Relaxed structures: I4/mmm K2HgO2(001) on F-43m GaAs(100)

2 cells of K2HgO2(001) on 2 of GaAs(100), with [110] along [001]; the film is strained by +3.6% and +3.6% in the plane and −1.2% along its normal. The learned potential PET-MAD placed the film on the substrate, for up to three pairs of terminations. DFT then relaxed up to 6 Å on each side of the interface, with the rest of the substrate held and the rest of the film rigid, and the same atoms of each slab alone.

The interface (16 As, 16 Ga, 6 Hg, 12 K and 12 O atoms), relaxed in r2SCAN+rVV10:
62
Lattice="3.9949 3.9949 0 -3.9949 3.9949 0 0 0 56" pbc="T T F"
Ga -3.994 3.994 7.391
As -0.006 2.286 7.486
As -0.003 5.702 7.486
Ga 1.994 1.995 8.993
Ga 1.993 5.991 8.993
As -2 3.992 10.441
As 1.999 3.991 10.44
Ga 0 0 11.849
Ga 0 3.995 11.849
As 0 1.998 13.261
As 0 5.992 13.261
Ga -1.998 1.998 14.673
Ga 1.998 1.998 14.673
As -1.998 3.995 16.086
As 1.997 3.995 16.086
Ga 0 0 17.498
Ga 0 3.995 17.498
As 0 1.998 18.911
As 0 5.992 18.911
Ga -1.998 1.998 20.323
Ga 1.998 1.998 20.323
As -1.998 3.995 21.735
As 1.997 3.995 21.735
Ga -0.001 3.994 23.146
Ga 0 7.989 23.148
As -0.005 1.997 24.554
As -0.005 5.99 24.553
Ga 1.992 1.996 25.968
Ga 1.992 5.989 25.968
As -2.251 3.992 27.437
As 2.235 3.992 27.442
Ga -0.009 3.99 28.194
K 1.978 1.985 30.075
K 1.979 5.989 30.074
O -0.025 3.992 30.161
O 3.961 4.007 30.699
Hg 0 3.97 32.19
Hg -0.007 7.964 32.633
O 0.014 3.948 34.155
O 0.016 7.933 34.601
K -1.989 5.946 34.777
K 2.006 5.946 34.777
K 0.008 3.949 37.019
K 0.008 7.944 37.019
O -1.988 5.946 37.368
O 2.006 5.946 37.368
Hg -1.989 5.946 39.353
Hg 2.006 5.946 39.353
O -1.988 5.946 41.339
O 2.006 5.946 41.339
K 0.008 3.949 41.689
K 0.009 7.944 41.689
K -1.989 5.946 43.931
K 2.006 5.946 43.931
O 0.003 3.948 44.274
O 0.003 7.943 44.274
Hg 0.014 3.954 46.244
Hg 0.014 7.949 46.244
O 0.017 3.955 48.219
O 0.017 7.949 48.219
K -1.983 5.95 48.589
K 2.012 5.95 48.589

The strained slab of I4/mmm K2HgO2(001) alone (6 Hg, 12 K and 12 O atoms), relaxed in r2SCAN+rVV10:
30
Lattice="3.9949 3.9949 0 -3.9949 3.9949 0 0 0 32" pbc="T T F"
K -1.979 5.926 6.805
K 2.016 5.926 6.805
O 0.019 3.931 7.136
O 0.019 7.926 7.136
Hg 0.016 3.928 9.105
Hg 0.016 7.923 9.105
O 0.014 3.925 11.072
O 0.014 7.92 11.072
K -1.983 5.922 11.423
K 2.012 5.922 11.423
K 0.014 3.925 13.666
K 0.014 7.92 13.666
O -1.983 5.922 14.014
O 2.012 5.922 14.014
Hg -1.983 5.922 16
Hg 2.012 5.922 16
O -1.982 5.922 17.986
O 2.012 5.922 17.986
K 0.014 3.925 18.335
K 0.014 7.919 18.335
K -1.983 5.922 20.578
K 2.012 5.922 20.578
O 0.008 3.924 20.92
O 0.009 7.919 20.92
Hg 0.02 3.93 22.891
Hg 0.02 7.925 22.891
O 0.023 3.93 24.865
O 0.023 7.925 24.865
K -1.977 5.926 25.235
K 2.018 5.926 25.235

The interface (16 As, 16 Ga, 6 Hg, 12 K and 12 O atoms), relaxed in r2SCAN+rVV10:
62
Lattice="3.9949 3.9949 0 -3.9949 3.9949 0 0 0 57.6" pbc="T T F"
As 0.002 5.972 6.753
Ga -1.498 5.989 8.538
Ga 1.494 5.989 8.545
As -1.999 3.994 9.864
As 1.998 3.991 9.866
Ga 0 0.022 11.298
Ga -0.001 3.974 11.297
As 0 1.998 12.713
As 0 5.992 12.713
Ga -1.998 1.998 14.125
Ga 1.998 1.998 14.125
As -1.998 3.995 15.537
As 1.997 3.995 15.537
Ga 0 0 16.95
Ga 0 3.995 16.95
As 0 1.998 18.362
As 0 5.992 18.362
Ga -1.998 1.998 19.775
Ga 1.998 1.998 19.775
As -1.998 3.995 21.187
As 1.997 3.995 21.187
Ga 0 0 22.6
Ga 0 3.995 22.6
As -0.003 1.999 24.033
As 0.002 5.993 24.004
Ga -1.969 5.997 25.436
Ga 1.967 5.997 25.447
As -1.995 4.006 26.88
As 2.003 3.994 26.88
Ga 0.005 0.624 28.178
Ga 0.004 3.39 28.173
As -0.046 2.013 30.112
K -2.027 4.049 32.102
K 1.956 4.046 32.102
O -0.031 2.062 32.48
O -0.032 6.051 32.579
Hg -0.04 2.051 34.472
Hg -0.037 6.051 34.536
O -0.043 2.051 36.437
O -0.043 6.049 36.506
K -2.039 4.051 36.819
K 1.956 4.051 36.819
K -0.042 2.054 39.062
K -0.042 6.049 39.062
O -2.039 4.051 39.411
O 1.956 4.051 39.411
Hg -2.039 4.051 41.396
Hg 1.956 4.051 41.396
O -2.038 4.051 43.382
O 1.957 4.051 43.382
K -0.042 2.054 43.732
K -0.042 6.049 43.732
K -2.039 4.051 45.974
K 1.956 4.051 45.974
O -0.047 2.053 46.317
O -0.047 6.048 46.317
Hg -0.036 2.059 48.287
Hg -0.036 6.054 48.287
O -0.033 2.059 50.262
O -0.033 6.054 50.262
K -2.033 4.055 50.632
K 1.962 4.055 50.632
